Relaxed structures: Pm-3m LuMg(110) on Pnma NiSi(111)

8 cells of LuMg(110) on 4 of NiSi(111), with [1-13] along [1-10]; the film is strained by −0.2% and −2.3% in the plane and +0.4% along its normal. The learned potential PET-MAD placed the film on the substrate, for up to three pairs of terminations. DFT then relaxed up to 6 Å on each side of the interface, with the rest of the substrate held and the rest of the film rigid, and the same atoms of each slab alone.

The interface (40 Lu, 40 Mg, 80 Ni and 80 Si atoms), relaxed in r2SCAN+rVV10:
240
Lattice="-12.1952 0 0 -2.4637 -12.4527 0 0 0 38.4" pbc="T T F"
Si -11.578 -9.745 7.521
Si -5.48 -9.745 7.521
Si -7.297 -3.519 7.521
Si -1.199 -3.519 7.521
Si -13.878 -12.218 7.701
Si -7.78 -12.218 7.701
Ni -9.945 -11.308 7.713
Ni -3.847 -11.308 7.713
Si -13.356 -6.736 7.689
Si -7.258 -6.736 7.689
Si -9.597 -5.991 7.701
Si -3.5 -5.991 7.701
Ni -11.762 -5.082 7.713
Ni -5.664 -5.082 7.713
Si -9.075 -0.509 7.689
Si -2.977 -0.509 7.689
Ni -11.135 -7.585 7.962
Ni -5.037 -7.585 7.962
Ni -6.854 -1.359 7.962
Ni -0.756 -1.359 7.962
Si -9.289 -9.02 8.092
Si -3.191 -9.02 8.092
Si -11.105 -2.794 8.092
Si -5.008 -2.794 8.092
Ni -13.231 -8.743 8.829
Ni -7.133 -8.743 8.829
Ni -8.95 -2.517 8.829
Ni -2.853 -2.517 8.829
Ni -12.271 -11.227 9.149
Ni -6.174 -11.227 9.149
Ni -7.991 -5.001 9.149
Ni -1.893 -5.001 9.149
Si -10.013 -10.877 9.893
Si -3.915 -10.877 9.893
Si -11.829 -4.651 9.893
Si -5.732 -4.651 9.893
Ni -14.418 -12.43 10.061
Ni -8.321 -12.43 10.061
Ni -10.138 -6.203 10.061
Ni -4.04 -6.203 10.061
Si -11.534 -7.983 10.208
Si -5.436 -7.983 10.208
Si -7.881 -6.997 10.243
Si -1.783 -6.997 10.243
Si -7.253 -1.756 10.208
Si -1.156 -1.756 10.208
Si -9.698 -0.771 10.243
Si -3.6 -0.771 10.243
Ni -9.282 -8.735 10.459
Ni -3.185 -8.735 10.459
Ni -11.099 -2.508 10.459
Ni -5.002 -2.508 10.459
Si -13.675 -10.261 10.606
Si -7.578 -10.261 10.606
Si -9.395 -4.035 10.606
Si -3.297 -4.035 10.606
Ni -11.442 -9.964 11.379
Ni -5.344 -9.964 11.379
Ni -7.161 -3.738 11.379
Ni -1.063 -3.738 11.379
Ni -10.473 -12.445 11.614
Ni -4.376 -12.445 11.614
Ni -12.29 -6.219 11.614
Ni -6.193 -6.219 11.614
Si -14.324 -12.143 12.341
Si -8.226 -12.143 12.341
Si -10.043 -5.916 12.341
Si -3.946 -5.916 12.341
Ni -8.334 -7.444 12.552
Ni -2.237 -7.444 12.552
Ni -10.151 -1.217 12.552
Ni -4.054 -1.217 12.552
Si -9.743 -9.207 12.695
Si -3.645 -9.207 12.695
Si -11.56 -2.981 12.695
Si -5.462 -2.981 12.695
Si -12.184 -8.204 12.755
Si -6.086 -8.204 12.755
Si -7.903 -1.977 12.755
Si -1.805 -1.977 12.755
Ni -13.592 -9.967 12.898
Ni -7.495 -9.967 12.898
Ni -9.312 -3.74 12.898
Ni -3.214 -3.74 12.898
Si -11.883 -11.494 13.109
Si -5.786 -11.494 13.109
Si -7.603 -5.268 13.109
Si -1.505 -5.268 13.109
Ni -9.639 -11.188 13.837
Ni -3.543 -11.193 13.834
Ni -11.451 -4.973 13.822
Ni -5.355 -4.957 13.837
Ni -10.465 -7.458 14.081
Ni -4.378 -7.447 14.096
Ni -12.296 -1.214 14.103
Ni -6.192 -1.224 14.092
Si -8.218 -7.154 14.842
Si -2.147 -7.143 14.835
Si -3.936 -0.934 14.837
Si -10.059 -0.931 14.86
Ni -12.64 -8.691 15.002
Ni -6.515 -8.675 15.028
Ni -8.336 -2.452 15.027
Ni -2.222 -2.456 15.049
Si -14.031 -10.47 15.206
Si -7.936 -10.43 15.189
Si -9.748 -4.218 15.193
Si -3.654 -4.217 15.216
Si -12.166 -3.217 15.212
Si -10.393 -9.426 15.291
Si -4.283 -9.44 15.265
Si -6.09 -3.199 15.293
Ni -11.784 -11.194 15.401
Ni -5.686 -11.197 15.382
Ni -7.503 -4.957 15.393
Ni -1.409 -4.984 15.382
Si -11.892 -6.524 15.546
Si -5.778 -6.478 15.59
Si -7.599 -0.27 15.598
Si -1.478 -0.253 15.629
Ni -7.817 -12.439 16.319
Ni -9.643 -6.227 16.301
Ni -3.538 -6.203 16.361
Ni -11.422 -0.004 16.415
Ni -8.681 -8.68 16.593
Ni -2.59 -8.677 16.569
Ni -10.479 -2.491 16.596
Ni -4.357 -2.47 16.602
Si -12.486 -8.354 17.286
Si -6.363 -8.307 17.303
Si -8.232 -2.104 17.311
Si -2.076 -2.086 17.32
Ni -12.642 -3.656 17.434
Ni -4.685 -9.846 17.592
Ni -6.534 -3.622 17.615
Si -6.128 -11.587 17.665
Si -12.236 -11.541 17.72
Si -8.646 -10.668 17.693
Si -2.525 -10.622 17.701
Ni -10.766 -9.819 17.656
Si -8.012 -5.355 17.714
Si -1.868 -5.38 17.721
Si -10.48 -4.509 17.733
Ni -11.85 -6.205 17.779
Si -4.364 -4.43 17.805
Ni -9.99 -12.405 17.891
Ni -3.851 -12.42 17.926
Ni -5.704 -6.178 17.853
Si -10.087 -7.627 18.145
Si -5.769 -1.489 18.104
Si -3.98 -7.701 18.169
Si -11.882 -1.644 18.251
Ni -3.552 -1.116 18.65
Ni -7.852 -7.355 18.661
Ni -1.766 -7.368 18.657
Ni -9.702 -1.088 18.655
Ni -6.958 -9.816 18.836
Ni -8.896 -3.606 18.899
Ni -2.631 -3.597 18.927
Ni -13.044 -9.804 18.965
Mg -7.957 -12.011 19.903
Mg -6.608 -4.931 19.963
Lu -12.434 -4.625 20.018
Lu -14.174 -11.976 20.07
Mg -5.181 -11.379 20.155
Lu -7.58 -1.85 20.239
Lu -11.226 -11.32 20.321
Lu -8.996 -9.065 20.348
Mg -2.933 -9.072 20.304
Mg -12.003 -7.802 20.304
Lu -3.33 -5.866 20.252
Mg -9.365 -5.827 20.275
Lu -5.884 -8.021 20.373
Mg -1.544 -1.758 20.357
Lu -4.494 -2.608 20.46
Mg -10.529 -2.253 20.712
Lu -13.39 -9.138 22.9
Mg -13.035 -5.958 22.941
Mg -9.405 -4.072 22.861
Lu -8.078 -12.057 22.998
Lu -6.707 -5.843 23.032
Mg -2.759 -0.983 23.033
Lu -4.605 -10.325 23.1
Mg -3.905 -7.33 23.079
Lu -10.152 -7.202 23.14
Mg -6.276 -2.683 23.131
Mg -14.221 -12.157 23.152
Mg -10.566 -10.271 23.175
Mg -7.444 -8.897 23.204
Lu -3.393 -4.134 23.191
Lu -12.342 -2.814 23.18
Lu -8.933 -0.896 23.213
Lu -12.429 -11.198 25.716
Mg -6.332 -11.198 25.716
Lu -9.073 -9.642 25.716
Mg -2.975 -9.642 25.716
Mg -11.813 -8.085 25.716
Lu -5.716 -8.085 25.716
Mg -8.457 -6.528 25.716
Lu -2.359 -6.528 25.716
Lu -11.198 -4.972 25.716
Mg -5.1 -4.972 25.716
Lu -7.841 -3.415 25.716
Mg -1.743 -3.415 25.716
Mg -10.582 -1.859 25.716
Lu -4.484 -1.859 25.716
Mg -7.225 -0.302 25.716
Lu -1.127 -0.302 25.716
Mg -14.107 -11.981 28.246
Mg -10.75 -10.424 28.246
Mg -7.393 -8.868 28.246
Mg -4.037 -7.311 28.246
Mg -12.875 -5.754 28.246
Mg -9.518 -4.198 28.246
Mg -6.161 -2.641 28.246
Mg -2.805 -1.085 28.246
Lu -8.011 -11.98 28.38
Lu -4.654 -10.424 28.38
Lu -13.493 -8.867 28.38
Lu -10.136 -7.311 28.38
Lu -6.779 -5.754 28.38
Lu -3.422 -4.197 28.38
Lu -12.261 -2.641 28.38
Lu -8.904 -1.084 28.38
Lu -12.424 -11.204 30.771
Lu -9.067 -9.647 30.771
Lu -5.71 -8.091 30.771
Lu -2.353 -6.534 30.771
Lu -11.192 -4.977 30.771
Lu -7.835 -3.421 30.771
Lu -4.478 -1.864 30.771
Lu -1.122 -0.308 30.771
Mg -6.327 -11.203 30.996
Mg -2.97 -9.646 30.996
Mg -11.808 -8.09 30.996
Mg -8.451 -6.533 30.996
Mg -5.095 -4.977 30.996
Mg -1.738 -3.42 30.996
Mg -10.576 -1.864 30.996
Mg -7.22 -0.307 30.996

The strained slab of Pm-3m LuMg(110) alone (40 Lu and 40 Mg atoms), relaxed in r2SCAN+rVV10:
80
Lattice="-12.1952 0 0 -2.4637 -12.4527 0 0 0 24" pbc="T T F"
Mg -6.277 -11.193 6.633
Mg -2.92 -9.637 6.633
Mg -11.758 -8.08 6.633
Mg -8.402 -6.523 6.633
Mg -5.045 -4.967 6.633
Mg -1.688 -3.41 6.633
Mg -10.527 -1.854 6.633
Mg -7.17 -0.297 6.633
Lu -12.375 -11.193 6.907
Lu -9.018 -9.636 6.907
Lu -5.661 -8.08 6.907
Lu -2.304 -6.523 6.907
Lu -11.143 -4.967 6.907
Lu -7.786 -3.41 6.907
Lu -4.429 -1.853 6.907
Lu -1.072 -0.297 6.907
Lu -7.957 -11.97 9.286
Lu -4.6 -10.414 9.286
Lu -13.438 -8.857 9.286
Lu -10.081 -7.301 9.286
Lu -6.725 -5.744 9.286
Lu -3.368 -4.188 9.286
Lu -12.206 -2.631 9.286
Lu -8.85 -1.074 9.286
Mg -14.054 -11.97 9.447
Mg -10.697 -10.414 9.447
Mg -7.341 -8.857 9.447
Mg -3.984 -7.3 9.447
Mg -12.822 -5.744 9.447
Mg -9.465 -4.187 9.447
Mg -6.109 -2.631 9.447
Mg -2.752 -1.074 9.447
Lu -12.377 -11.189 12.002
Mg -6.279 -11.189 12.002
Lu -9.02 -9.633 12.002
Mg -2.923 -9.633 12.002
Mg -11.761 -8.076 12.002
Lu -5.663 -8.076 12.002
Mg -8.404 -6.519 12.002
Lu -2.307 -6.519 12.002
Lu -11.145 -4.963 12.002
Mg -5.048 -4.963 12.002
Lu -7.788 -3.406 12.002
Mg -1.691 -3.406 12.002
Mg -10.529 -1.85 12.002
Lu -4.432 -1.85 12.002
Mg -7.172 -0.293 12.002
Lu -1.075 -0.293 12.002
Mg -14.054 -11.972 14.533
Mg -10.698 -10.415 14.533
Mg -7.341 -8.859 14.533
Mg -3.984 -7.302 14.533
Mg -12.823 -5.745 14.533
Mg -9.466 -4.189 14.533
Mg -6.109 -2.632 14.533
Mg -2.752 -1.076 14.533
Lu -7.959 -11.971 14.666
Lu -4.602 -10.415 14.666
Lu -13.44 -8.858 14.666
Lu -10.084 -7.301 14.666
Lu -6.727 -5.745 14.666
Lu -3.37 -4.188 14.666
Lu -12.208 -2.632 14.666
Lu -8.852 -1.075 14.666
Lu -12.371 -11.195 17.058
Lu -9.015 -9.638 17.058
Lu -5.658 -8.082 17.058
Lu -2.301 -6.525 17.058
Lu -11.139 -4.968 17.058
Lu -7.783 -3.412 17.058
Lu -4.426 -1.855 17.058
Lu -1.069 -0.299 17.058
Mg -6.274 -11.194 17.282
Mg -2.917 -9.637 17.282
Mg -11.756 -8.081 17.282
Mg -8.399 -6.524 17.282
Mg -5.042 -4.968 17.282
Mg -1.686 -3.411 17.282
Mg -10.524 -1.855 17.282
Mg -7.167 -0.298 17.282

The interface (40 Lu, 40 Mg, 80 Ni and 80 Si atoms), relaxed in r2SCAN+rVV10:
240
Lattice="-12.1952 0 0 -2.4637 -12.4527 0 0 0 38.4" pbc="T T F"
Ni -11.919 -11.511 7.417
Ni -5.822 -11.511 7.417
Ni -7.639 -5.284 7.417
Ni -1.541 -5.284 7.417
Si -9.752 -11.046 7.707
Si -3.655 -11.046 7.707
Si -11.569 -4.82 7.707
Si -5.472 -4.82 7.707
Si -7.673 -7.407 7.893
Si -1.575 -7.407 7.893
Si -9.49 -1.181 7.893
Si -3.392 -1.181 7.893
Si -11.44 -8.029 8.036
Si -5.343 -8.029 8.036
Ni -9.863 -6.385 8.026
Ni -3.765 -6.385 8.026
Si -7.159 -1.802 8.036
Si -1.062 -1.802 8.036
Ni -11.68 -0.158 8.026
Ni -5.582 -0.158 8.026
Ni -9.258 -8.9 8.288
Ni -3.16 -8.9 8.288
Ni -11.074 -2.674 8.288
Ni -4.977 -2.674 8.288
Si -13.553 -10.314 8.363
Si -7.455 -10.314 8.363
Si -9.272 -4.088 8.363
Si -3.174 -4.088 8.363
Ni -11.346 -10.002 9.225
Ni -5.248 -10.002 9.225
Ni -7.065 -3.776 9.225
Ni -0.967 -3.776 9.225
Ni -12.237 -6.267 9.434
Ni -6.139 -6.267 9.434
Ni -7.956 -0.041 9.434
Ni -1.859 -0.041 9.434
Si -14.303 -12.145 10.185
Si -8.205 -12.145 10.185
Si -10.022 -5.919 10.185
Si -3.924 -5.919 10.185
Ni -8.302 -7.453 10.332
Ni -2.204 -7.453 10.332
Ni -10.119 -1.226 10.332
Ni -4.021 -1.226 10.332
Si -9.7 -9.206 10.543
Si -3.602 -9.206 10.543
Si -12.157 -8.246 10.547
Si -6.059 -8.246 10.547
Si -11.517 -2.979 10.543
Si -5.419 -2.979 10.543
Si -7.876 -2.02 10.547
Si -1.778 -2.02 10.547
Ni -13.566 -9.994 10.716
Ni -7.468 -9.994 10.716
Ni -9.285 -3.768 10.716
Ni -3.188 -3.768 10.716
Si -11.857 -11.534 10.905
Si -5.759 -11.534 10.905
Si -7.576 -5.308 10.905
Si -1.478 -5.308 10.905
Ni -9.625 -11.208 11.659
Ni -3.527 -11.208 11.659
Ni -11.442 -4.982 11.659
Ni -5.344 -4.982 11.659
Ni -10.466 -7.462 11.923
Ni -4.369 -7.462 11.923
Ni -12.283 -1.236 11.923
Ni -6.186 -1.236 11.923
Si -8.226 -7.165 12.63
Si -2.129 -7.165 12.63
Si -10.043 -0.939 12.63
Si -3.946 -0.939 12.63
Ni -12.615 -8.693 12.841
Ni -6.517 -8.693 12.841
Ni -8.334 -2.466 12.841
Ni -2.237 -2.466 12.841
Si -14.024 -10.456 12.984
Si -7.926 -10.456 12.984
Si -10.367 -9.453 13.044
Si -4.269 -9.453 13.044
Si -9.743 -4.23 12.984
Si -3.645 -4.23 12.984
Si -12.184 -3.226 13.044
Si -6.086 -3.226 13.044
Ni -11.775 -11.216 13.187
Ni -5.678 -11.216 13.187
Ni -7.495 -4.989 13.187
Ni -1.397 -4.989 13.187
Si -11.883 -6.517 13.398
Si -5.786 -6.517 13.398
Si -7.603 -0.291 13.398
Si -1.505 -0.291 13.398
Ni -13.91 -12.43 14.123
Ni -7.818 -12.433 14.121
Ni -9.634 -6.221 14.129
Ni -3.539 -6.213 14.101
Ni -8.662 -8.693 14.393
Ni -2.546 -8.704 14.353
Ni -10.466 -2.464 14.352
Ni -4.371 -2.46 14.375
Si -12.514 -8.407 15.139
Si -8.249 -2.145 15.144
Si -6.437 -8.403 15.161
Ni -6.543 -3.693 15.245
Si -2.158 -2.152 15.163
Ni -4.726 -9.946 15.313
Ni -12.634 -3.717 15.299
Ni -10.811 -9.925 15.361
Si -7.942 -5.452 15.509
Si -1.868 -5.447 15.489
Si -10.376 -4.457 15.493
Si -4.298 -4.462 15.521
Si -12.242 -11.681 15.556
Si -6.145 -11.704 15.551
Si -8.569 -10.689 15.556
Si -2.464 -10.684 15.554
Ni -9.981 -12.426 15.69
Ni -3.875 -12.448 15.711
Ni -11.784 -6.218 15.674
Ni -5.682 -6.224 15.691
Si -3.974 -7.764 15.777
Si -11.891 -1.543 15.789
Si -10.056 -7.745 15.892
Si -5.759 -1.484 15.851
Ni -1.732 -7.426 16.583
Ni -7.782 -7.4 16.694
Ni -9.651 -1.243 16.669
Ni -3.507 -1.193 16.776
Ni -6.919 -9.955 16.907
Ni -12.993 -9.931 16.918
Ni -8.735 -3.708 16.855
Ni -2.623 -3.718 16.854
Si -6.474 -3.331 17.448
Si -4.645 -9.52 17.579
Si -12.595 -3.378 17.591
Si -10.78 -9.531 17.68
Ni -10.863 -4.809 17.761
Ni -4.731 -4.846 17.814
Ni -9.036 -11.047 17.935
Ni -2.907 -10.999 17.86
Ni -3.996 -7.295 17.94
Si -12.275 -6.519 17.979
Ni -11.954 -1.151 17.957
Si -8.04 -0.263 18.015
Ni -10.085 -7.268 18.095
Si -2.463 -5.662 18.097
Si -8.524 -5.61 18.117
Ni -5.797 -1.177 18.071
Si -12.917 -11.939 18.191
Si -6.818 -11.899 18.202
Si -6.174 -6.46 18.184
Si -1.887 -0.188 18.163
Si -8.45 -8.83 18.364
Si -2.316 -8.794 18.382
Si -4.175 -2.763 18.431
Si -10.296 -2.669 18.454
Ni -8.048 -2.349 18.766
Ni -1.95 -2.293 18.753
Ni -6.21 -8.596 18.857
Ni -12.313 -8.557 18.976
Mg -4.686 -10.643 20.08
Lu -6.559 -4.018 20.132
Lu -11.212 -10.982 20.235
Lu -9.984 -4.813 20.398
Mg -3.517 -4.429 20.395
Lu -7.667 -10.287 20.511
Lu -4.496 -7.529 20.523
Mg -7.563 -7.017 20.514
Lu -3.396 -1.107 20.544
Mg -6.477 -0.767 20.454
Lu -12.176 -0.337 20.502
Mg -10.391 -8.022 20.633
Lu -13.354 -6.614 20.554
Mg -12.774 -3.35 20.574
Mg -14.023 -9.67 20.774
Mg -9.351 -1.753 20.827
Mg -5.033 -2.568 22.992
Mg -12.928 -11.849 23.057
Lu -3.587 -10.41 23.134
Mg -9.568 -10.233 23.086
Mg -6.271 -8.747 23.085
Mg -11.674 -5.642 23.104
Lu -5.591 -5.646 23.135
Mg -8.307 -3.972 23.073
Lu -12.267 -8.745 23.173
Mg -2.824 -7.304 23.213
Lu -2.231 -4.15 23.191
Mg -1.616 -1.056 23.204
Lu -6.844 -11.915 23.281
Lu -8.962 -7.1 23.289
Lu -11.108 -2.553 23.255
Lu -7.71 -0.869 23.291
Lu -11.252 -11.09 25.787
Mg -5.154 -11.09 25.787
Mg -13.993 -9.533 25.787
Lu -7.895 -9.533 25.787
Mg -10.636 -7.977 25.787
Lu -4.538 -7.977 25.787
Lu -13.377 -6.42 25.787
Mg -7.279 -6.42 25.787
Lu -10.02 -4.864 25.787
Mg -3.922 -4.864 25.787
Mg -12.761 -3.307 25.787
Lu -6.663 -3.307 25.787
Mg -9.404 -1.75 25.787
Lu -3.306 -1.75 25.787
Lu -12.145 -0.194 25.787
Mg -6.047 -0.194 25.787
Mg -12.929 -11.873 28.318
Mg -9.572 -10.316 28.318
Mg -6.216 -8.76 28.318
Mg -2.859 -7.203 28.318
Mg -11.697 -5.646 28.318
Mg -8.341 -4.09 28.318
Mg -4.984 -2.533 28.318
Mg -1.627 -0.977 28.318
Lu -6.833 -11.872 28.451
Lu -3.477 -10.316 28.451
Lu -12.315 -8.759 28.451
Lu -8.958 -7.202 28.451
Lu -5.601 -5.646 28.451
Lu -2.245 -4.089 28.451
Lu -11.083 -2.533 28.451
Lu -7.726 -0.976 28.451
Lu -11.246 -11.095 30.843
Lu -7.889 -9.539 30.843
Lu -4.533 -7.982 30.843
Lu -13.371 -6.426 30.843
Lu -10.014 -4.869 30.843
Lu -6.657 -3.313 30.843
Lu -3.301 -1.756 30.843
Lu -12.139 -0.199 30.843
Mg -5.149 -11.095 31.067
Mg -13.987 -9.538 31.067
Mg -10.63 -7.982 31.067
Mg -7.274 -6.425 31.067
Mg -3.917 -4.869 31.067
Mg -12.755 -3.312 31.067
Mg -9.399 -1.755 31.067
Mg -6.042 -0.199 31.067

The interface (40 Lu, 40 Mg, 80 Ni and 80 Si atoms), relaxed in r2SCAN+rVV10:
240
Lattice="-12.1952 0 0 -2.4637 -12.4527 0 0 0 38.4" pbc="T T F"
Ni -13.058 -8.946 7.246
Ni -6.96 -8.946 7.246
Ni -8.777 -2.72 7.246
Ni -2.68 -2.72 7.246
Ni -11.99 -11.358 7.643
Ni -5.892 -11.358 7.643
Ni -7.709 -5.131 7.643
Ni -1.612 -5.131 7.643
Si -9.836 -10.979 8.006
Si -3.738 -10.979 8.006
Si -11.653 -4.752 8.006
Si -5.555 -4.752 8.006
Si -7.799 -7.2 8.306
Si -1.702 -7.2 8.306
Si -9.616 -0.974 8.306
Si -3.518 -0.974 8.306
Si -11.419 -8.041 8.361
Si -5.322 -8.041 8.361
Ni -9.956 -6.341 8.374
Ni -3.859 -6.341 8.374
Si -7.139 -1.815 8.361
Si -1.041 -1.815 8.361
Ni -11.773 -0.115 8.374
Ni -5.676 -0.115 8.374
Ni -9.263 -8.854 8.662
Ni -3.165 -8.854 8.662
Ni -11.08 -2.628 8.662
Ni -4.982 -2.628 8.662
Si -13.633 -10.384 8.798
Si -7.535 -10.384 8.798
Si -9.352 -4.158 8.798
Si -3.255 -4.158 8.798
Ni -11.347 -10.005 9.599
Ni -5.249 -10.005 9.599
Ni -7.066 -3.778 9.599
Ni -0.969 -3.778 9.599
Ni -12.266 -6.269 9.727
Ni -6.168 -6.269 9.727
Ni -7.985 -0.042 9.727
Ni -1.888 -0.042 9.727
Si -14.322 -12.169 10.564
Si -8.224 -12.169 10.564
Si -10.041 -5.943 10.564
Si -3.944 -5.943 10.564
Ni -8.301 -7.449 10.703
Ni -2.203 -7.449 10.703
Ni -10.118 -1.222 10.703
Ni -4.02 -1.222 10.703
Si -9.699 -9.205 10.899
Si -3.601 -9.205 10.899
Si -12.155 -8.232 10.892
Si -6.057 -8.232 10.892
Si -11.516 -2.979 10.899
Si -5.418 -2.979 10.899
Si -7.874 -2.006 10.892
Si -1.776 -2.006 10.892
Ni -13.564 -9.993 11.072
Ni -7.466 -9.993 11.072
Ni -9.283 -3.766 11.072
Ni -3.186 -3.766 11.072
Si -11.851 -11.537 11.262
Si -5.753 -11.537 11.262
Si -7.57 -5.31 11.262
Si -1.472 -5.31 11.262
Ni -9.63 -11.206 12.018
Ni -3.533 -11.206 12.018
Ni -11.447 -4.98 12.018
Ni -5.35 -4.98 12.018
Ni -10.469 -7.466 12.286
Ni -4.371 -7.466 12.286
Ni -12.286 -1.239 12.286
Ni -6.188 -1.239 12.286
Si -8.226 -7.165 12.991
Si -2.129 -7.165 12.991
Si -10.043 -0.939 12.991
Si -3.946 -0.939 12.991
Ni -12.615 -8.693 13.203
Ni -6.517 -8.693 13.203
Ni -8.334 -2.466 13.203
Ni -2.237 -2.466 13.203
Si -14.024 -10.456 13.346
Si -7.926 -10.456 13.346
Si -9.743 -4.23 13.346
Si -3.645 -4.23 13.346
Si -10.367 -9.453 13.405
Si -4.269 -9.453 13.405
Si -12.184 -3.226 13.405
Si -6.086 -3.226 13.405
Ni -11.775 -11.216 13.548
Ni -5.678 -11.216 13.548
Ni -7.495 -4.989 13.548
Ni -1.397 -4.989 13.548
Si -11.905 -6.542 13.735
Si -5.808 -6.545 13.761
Si -7.61 -0.286 13.807
Si -1.493 -0.276 13.782
Ni -13.887 -12.408 14.524
Ni -7.829 -12.439 14.5
Ni -3.564 -6.259 14.476
Ni -9.651 -6.24 14.469
Ni -10.47 -2.446 14.738
Ni -4.408 -2.449 14.707
Ni -8.659 -8.702 14.768
Ni -2.569 -8.719 14.78
Si -2.124 -2.141 15.428
Si -12.483 -8.457 15.511
Si -6.389 -8.458 15.54
Si -8.256 -2.121 15.51
Ni -12.634 -3.707 15.562
Ni -6.551 -3.714 15.655
Si -6.095 -11.708 15.842
Ni -10.762 -9.924 15.833
Ni -4.644 -9.95 15.844
Si -7.944 -5.502 15.832
Si -1.842 -5.452 15.77
Si -10.373 -4.468 15.804
Si -4.301 -4.472 15.756
Si -12.231 -11.641 15.977
Si -8.525 -10.688 15.982
Si -2.443 -10.683 16.043
Ni -5.697 -6.262 16.008
Ni -11.772 -6.223 15.966
Ni -9.989 -12.438 16.129
Ni -1.414 -0.033 16.056
Si -11.888 -1.526 16.229
Si -10.013 -7.736 16.327
Si -5.833 -1.564 16.266
Si -3.965 -7.778 16.359
Ni -1.691 -7.362 16.864
Ni -3.581 -1.317 16.902
Ni -7.7 -7.391 17.093
Ni -8.688 -3.691 17.141
Ni -2.552 -3.715 17.07
Ni -9.669 -1.206 17.084
Ni -6.753 -10.008 17.31
Ni -12.951 -9.912 17.477
Si -12.511 -3.469 17.766
Ni -4.651 -4.934 17.928
Ni -10.767 -4.936 18.019
Si -6.435 -3.501 17.968
Ni -3.146 -11.266 18.22
Si -10.624 -9.528 18.232
Si -12.033 -6.686 18.204
Si -6.815 -12.132 18.279
Ni -8.96 -11.162 18.338
Si -4.618 -9.481 18.272
Si -8.505 -5.516 18.4
Si -13.157 -11.927 18.53
Si -5.973 -6.636 18.494
Si -2.44 -5.487 18.471
Ni -11.978 -1.326 18.483
Si -2.03 -0.619 18.468
Si -8.025 -0.5 18.515
Ni -9.829 -7.378 18.582
Ni -3.72 -7.337 18.572
Si -3.942 -2.848 18.617
Ni -5.783 -1.375 18.55
Si -10.198 -2.869 18.679
Si -8.012 -8.91 18.781
Si -13.681 -8.182 18.897
Lu -1.443 -3.361 20.221
Mg -7.782 -3.247 20.325
Lu -6.061 -10.765 20.441
Mg -11.73 -10.812 20.524
Lu -2.659 -9.823 20.554
Lu -4.842 -4.724 20.576
Lu -11.501 -7.788 20.728
Lu -7.928 -6.682 20.748
Mg -10.626 -4.744 20.653
Mg -5.087 -7.874 20.771
Mg -3.901 -1.507 20.83
Lu -10.087 -1.208 20.767
Mg -0.851 -0.325 20.799
Mg -2.165 -6.483 20.922
Lu -6.701 -0.234 20.876
Mg -9.002 -9.605 20.962
Mg -11.916 -2.456 23.146
Mg -2.999 -3.993 23.177
Mg -7.595 -11.787 23.345
Mg -4.29 -10.248 23.271
Mg -13.2 -8.641 23.268
Mg -9.727 -7.156 23.33
Mg -6.388 -5.633 23.323
Lu -12.441 -5.546 23.335
Lu -9.075 -3.999 23.282
Lu -5.82 -2.522 23.33
Lu -13.699 -11.76 23.356
Lu -10.475 -10.271 23.418
Lu -7.007 -8.736 23.368
Mg -8.493 -0.905 23.409
Lu -2.423 -0.876 23.448
Lu -3.702 -7.113 23.478
Mg -12.05 -11.021 25.952
Lu -5.952 -11.021 25.952
Mg -8.693 -9.464 25.952
Lu -2.596 -9.464 25.952
Lu -11.434 -7.908 25.952
Mg -5.336 -7.908 25.952
Lu -8.077 -6.351 25.952
Mg -1.98 -6.351 25.952
Mg -10.818 -4.794 25.952
Lu -4.721 -4.794 25.952
Mg -7.461 -3.238 25.952
Lu -1.364 -3.238 25.952
Lu -10.202 -1.681 25.952
Mg -4.105 -1.681 25.952
Lu -6.845 -0.125 25.952
Mg -0.748 -0.125 25.952
Mg -7.63 -11.804 28.482
Mg -4.273 -10.247 28.482
Mg -13.112 -8.69 28.482
Mg -9.755 -7.134 28.482
Mg -6.398 -5.577 28.482
Mg -3.041 -4.021 28.482
Mg -11.88 -2.464 28.482
Mg -8.523 -0.907 28.482
Lu -13.729 -11.803 28.616
Lu -10.372 -10.246 28.616
Lu -7.016 -8.69 28.616
Lu -3.659 -7.133 28.616
Lu -12.497 -5.577 28.616
Lu -9.141 -4.02 28.616
Lu -5.784 -2.463 28.616
Lu -2.427 -0.907 28.616
Lu -5.947 -11.026 31.007
Lu -2.59 -9.47 31.007
Lu -11.428 -7.913 31.007
Lu -8.072 -6.357 31.007
Lu -4.715 -4.8 31.007
Lu -1.358 -3.243 31.007
Lu -10.197 -1.687 31.007
Lu -6.84 -0.13 31.007
Mg -12.045 -11.026 31.232
Mg -8.688 -9.469 31.232
Mg -5.331 -7.913 31.232
Mg -1.974 -6.356 31.232
Mg -10.813 -4.799 31.232
Mg -7.456 -3.243 31.232
Mg -4.099 -1.686 31.232
Mg -0.743 -0.13 31.232
